Relaxed structures from a DFT study of a free-standing (112) film of 6 cation layers cut from anatase (I41/amd) TiO2; with 1 HCl taken up on each face per 29 Å² cell

They can include metastable forms, forms that only their symmetry keeps from distorting, and reference structures, such as a clean host or a free molecule. Many lattices were held, and may come from another functional. Learned potentials proposed many of the starting structures, and made any amorphous part.

A film (2 Cl, 2 H, 24 O and 12 Ti atoms), relaxed in r2SCAN+rVV10:
40
Lattice="5.3382 0 0 0 5.4615 0 0 0 29.4" pbc="T T F"
Cl 0.051 2.394 6.995
H 3.62 2.465 7.616
O 1.586 0.015 7.895
O 2.78 2.738 8.081
Ti 1.346 1.561 8.758
Ti 2.517 4.386 9.064
O 1.313 3.464 9.927
O 2.577 0.7 10.007
O 5.276 1.433 10.119
O 4.092 4.202 10.154
Ti 4.028 0.423 11.163
Ti 5.295 3.129 11.247
O 3.99 2.136 12.157
O 0.017 4.852 12.174
O 2.719 0.048 12.611
O 1.323 2.787 12.569
Ti 1.365 4.529 13.522
Ti 2.644 1.771 13.557
O 1.332 0.785 14.51
O 2.652 3.502 14.525
O 4.018 1.493 14.875
O 0 4.21 14.89
Ti 4.027 3.225 15.842
Ti 5.306 0.466 15.877
O 0.01 2.208 16.83
O 3.951 4.947 16.789
O 1.315 0.143 17.226
O 2.681 2.859 17.243
Ti 1.375 1.867 18.152
Ti 2.643 4.573 18.237
O 2.579 0.793 19.245
O 1.395 3.562 19.281
O 4.094 4.295 19.393
O 0.019 1.532 19.472
Ti 4.154 0.61 20.336
Ti 5.325 3.434 20.641
O 3.891 2.257 21.319
O 5.085 4.981 21.505
H 3.051 2.531 21.784
Cl 1.282 2.602 22.405

A film (2 Cl, 2 H, 24 O and 12 Ti atoms), relaxed in r2SCAN+rVV10:
40
Lattice="5.3382 0 0 0 5.4615 0 0 0 29.4" pbc="T T F"
H 1.361 5.204 6.977
Cl 0.018 2.081 7.134
O 1.839 5.445 7.777
O 2.776 2.791 8.021
Ti 1.524 1.72 8.795
Ti 2.705 4.264 9.049
O 2.709 0.676 9.906
O 1.429 3.418 9.953
O 0.069 1.409 10.222
O 4.206 4.161 10.159
Ti 4.111 0.421 11.151
Ti 0.045 3.077 11.293
O 4.033 2.128 12.165
O 0.064 4.83 12.204
O 2.76 0.048 12.592
O 1.384 2.773 12.604
Ti 1.43 4.533 13.526
Ti 2.72 1.754 13.583
O 1.408 0.771 14.532
O 2.733 3.498 14.53
O 4.093 1.48 14.883
O 0.077 4.197 14.917
Ti 0.037 0.451 15.9
Ti 4.094 3.22 15.852
O 0.073 2.194 16.849
O 4.013 4.938 16.801
O 1.379 0.13 17.245
O 2.744 2.849 17.256
Ti 1.439 1.859 18.168
Ti 2.708 4.559 18.254
O 2.643 0.781 19.261
O 1.461 3.551 19.299
O 4.163 4.285 19.403
O 0.085 1.521 19.491
Ti 4.216 0.6 20.35
Ti 0.048 3.423 20.658
O 3.951 2.248 21.332
O 5.138 4.968 21.523
H 3.112 2.521 21.798
Cl 1.344 2.595 22.423

A film (2 Cl, 2 H, 24 O and 12 Ti atoms), relaxed in r2SCAN+rVV10:
40
Lattice="5.3382 0 0 0 5.4615 0 0 0 29.5" pbc="T T F"
H 1.31 5.233 7
Cl 5.274 2.084 7.169
O 1.786 0.012 7.802
O 2.698 2.817 8.045
Ti 1.453 1.744 8.823
Ti 2.637 4.288 9.079
O 2.636 0.7 9.94
O 1.36 3.441 9.983
O 4.136 4.184 10.189
O 5.335 1.432 10.253
Ti 4.039 0.445 11.181
Ti 5.316 3.097 11.327
O 3.966 2.148 12.202
O 5.333 4.852 12.233
O 2.693 0.067 12.625
O 1.317 2.796 12.635
Ti 2.652 1.768 13.623
Ti 1.356 4.556 13.552
O 1.331 0.791 14.557
O 2.658 3.518 14.571
O 4.012 1.49 14.93
O 0.001 4.217 14.944
Ti 5.314 0.453 15.948
Ti 4.017 3.241 15.877
O 0.014 2.213 16.866
O 3.977 4.942 16.875
O 1.336 0.156 17.267
O 2.703 2.861 17.299
Ti 1.354 1.912 18.174
Ti 2.631 4.564 18.32
O 1.335 3.577 19.248
O 2.535 0.825 19.311
O 5.311 1.568 19.519
O 4.034 4.309 19.561
Ti 4.034 0.721 20.421
Ti 5.217 3.265 20.677
O 3.97 2.192 21.455
O 4.887 4.998 21.698
Cl 1.393 2.921 22.334
H 0.024 5.239 22.5
